Relaxed structures: W(110) on ZrO2(001) (baddeleyite structure)

The metal film is strained to fit the substrate, and the learned potential PET-MAD placed it. DFT then relaxed the substrate's upper half and the film's two nearest planes, with the rest of the film rigid.

The substrate's slab alone (48 O and 24 Zr atoms), relaxed in r2SCAN+rVV10:
72
Lattice="0 5.2324 0 -15.392 0 0 0 0 29.3393" pbc="T T F"
O -13.89 1.522 5.5
O -8.759 1.522 5.5
O -3.629 1.522 5.5
O -11.561 4.196 5.853
O -6.431 4.196 5.853
O -1.3 4.196 5.853
Zr -15.112 0.241 6.418
Zr -9.981 0.241 6.418
Zr -4.851 0.241 6.418
Zr -12.736 2.785 6.655
Zr -7.605 2.785 6.655
Zr -2.474 2.785 6.655
O -11.226 1.551 7.164
O -6.096 1.551 7.164
O -0.965 1.551 7.164
O -14.319 3.913 7.59
O -9.188 3.913 7.59
O -4.058 3.913 7.59
O -13.962 1.223 8.071
O -8.831 1.223 8.071
O -3.7 1.223 8.071
O -11.979 3.55 8.598
O -6.849 3.55 8.598
O -1.718 3.55 8.598
Zr -10.307 2.394 9.004
Zr -5.176 2.394 9.004
Zr -0.045 2.394 9.004
Zr -13.178 4.996 9.369
Zr -8.047 4.996 9.369
Zr -2.917 4.996 9.369
O -11.52 0.945 9.763
O -6.389 0.945 9.763
O -1.259 0.945 9.763
O -14.768 3.881 10.402
O -9.638 3.881 10.402
O -4.507 3.881 10.402
O -14.316 1.329 10.714
O -9.185 1.329 10.714
O -4.054 1.329 10.714
O -12.39 4.274 11.239
O -7.26 4.274 11.239
O -2.129 4.274 11.239
Zr -10.753 0.237 11.675
Zr -5.622 0.237 11.675
Zr -0.491 0.237 11.675
Zr -13.614 2.849 12.033
Zr -8.484 2.849 12.033
Zr -3.353 2.849 12.033
O -11.955 1.673 12.448
O -6.824 1.673 12.448
O -1.694 1.673 12.448
O -15.086 4.016 12.957
O -9.956 4.016 12.957
O -4.825 4.016 12.957
O -14.745 1.33 13.477
O -9.615 1.33 13.477
O -4.484 1.33 13.477
O -12.686 3.705 13.861
O -7.555 3.705 13.861
O -2.425 3.705 13.861
Zr -11.193 2.454 14.391
Zr -6.062 2.454 14.391
Zr -0.931 2.454 14.391
Zr -13.939 5.005 14.624
Zr -8.808 5.005 14.624
Zr -3.678 5.005 14.624
O -12.371 1.054 15.202
O -7.24 1.054 15.202
O -2.11 1.054 15.202
O -15.166 3.724 15.535
O -10.035 3.724 15.535
O -4.904 3.724 15.535

The strained film alone (44 W atoms), relaxed in r2SCAN+rVV10:
44
Lattice="0 5.2324 0 -15.392 0 0 0 0 29.3393" pbc="T T F"
W -0.655 0.004 17.733
W -13.249 0.48 17.733
W -10.45 0.955 17.733
W -7.652 1.431 17.733
W -4.853 1.907 17.733
W -2.055 2.382 17.733
W -14.648 2.858 17.733
W -11.85 3.334 17.733
W -9.051 3.809 17.733
W -6.253 4.285 17.733
W -3.454 4.761 17.733
W -8.351 0.005 19.856
W -5.553 0.48 19.856
W -2.754 0.956 19.856
W -15.348 1.432 19.856
W -12.549 1.907 19.856
W -9.751 2.383 19.856
W -6.952 2.859 19.856
W -4.154 3.334 19.856
W -1.355 3.81 19.856
W -13.948 4.286 19.856
W -11.15 4.761 19.856
W -0.654 0.003 22.064
W -13.248 0.479 22.064
W -10.449 0.954 22.064
W -7.651 1.43 22.064
W -4.852 1.906 22.064
W -2.054 2.381 22.064
W -14.647 2.857 22.064
W -11.849 3.333 22.064
W -9.05 3.808 22.064
W -6.252 4.284 22.064
W -3.453 4.76 22.064
W -8.35 0.003 24.3
W -5.552 0.479 24.3
W -2.753 0.954 24.3
W -15.347 1.43 24.3
W -12.548 1.906 24.3
W -9.75 2.381 24.3
W -6.951 2.857 24.3
W -4.153 3.333 24.3
W -1.354 3.808 24.3
W -13.947 4.284 24.3
W -11.149 4.76 24.3
